Relaxed crystal structures

GdNbB4 (P6/mmm), relaxed in r2SCAN:
{"group": "P6/mmm", "cell": {"a": 3.147, "c": 7.38}, "sites": [["Gd", "1a", 0, 0, 0], ["Nb", "1b", 0, 0, 0.5], ["B", "4h", "1/3", "2/3", 0.275]]}

MoAlB4 (P-3m1), relaxed in r2SCAN:
{"group": "P-3m1", "cell": {"a": 2.974, "c": 14.301}, "sites": [["Al", "2d", "1/3", "2/3", 0.0752], ["B", "2c", 0, 0, 0.1875], ["B", "2d", "2/3", "1/3", 0.1901], ["Mo", "2d", "1/3", "2/3", 0.3104], ["B", "2d", "2/3", "1/3", 0.4153], ["B", "2d", "1/3", "2/3", 0.4646]]}

TaZnB4 (P6/mmm), relaxed in PBE:
{"group": "P6/mmm", "cell": {"a": 3.031, "c": 7.147}, "sites": [["Zn", "1a", 0, 0, 0], ["Ta", "1b", 0, 0, 0.5], ["B", "4h", "1/3", "2/3", 0.2606]]}

MgTaB4 (P6/mmm), relaxed in r2SCAN:
{"group": "P6/mmm", "cell": {"a": 3.038, "c": 7.025}, "sites": [["Mg", "1a", 0, 0, 0], ["Ta", "1b", 0, 0, 0.5], ["B", "4h", "1/3", "2/3", 0.2572]]}

CaTaB4 (P6/mmm), relaxed in PBE:
{"group": "P6/mmm", "cell": {"a": 3.108, "c": 7.476}, "sites": [["Ca", "1a", 0, 0, 0], ["Ta", "1b", 0, 0, 0.5], ["B", "4h", "1/3", "2/3", 0.2769]]}

CaTiB4 (P6/mmm), relaxed in PBE:
{"group": "P6/mmm", "cell": {"a": 3.108, "c": 7.323}, "sites": [["Ca", "1a", 0, 0, 0], ["Ti", "1b", 0, 0, 0.5], ["B", "4h", "1/3", "2/3", 0.2854]]}

SrNbB4 (P6/mmm), relaxed in PBE:
{"group": "P6/mmm", "cell": {"a": 3.138, "c": 7.885}, "sites": [["Sr", "1a", 0, 0, 0], ["Nb", "1b", 0, 0, 0.5], ["B", "4h", "1/3", "2/3", 0.2895]]}

TaBeB4 (P6/mmm), relaxed in PBE:
{"group": "P6/mmm", "cell": {"a": 2.981, "c": 6.515}, "sites": [["Be", "1a", 0, 0, 0], ["Ta", "1b", 0, 0, 0.5], ["B", "4h", "1/3", "2/3", 0.2298]]}
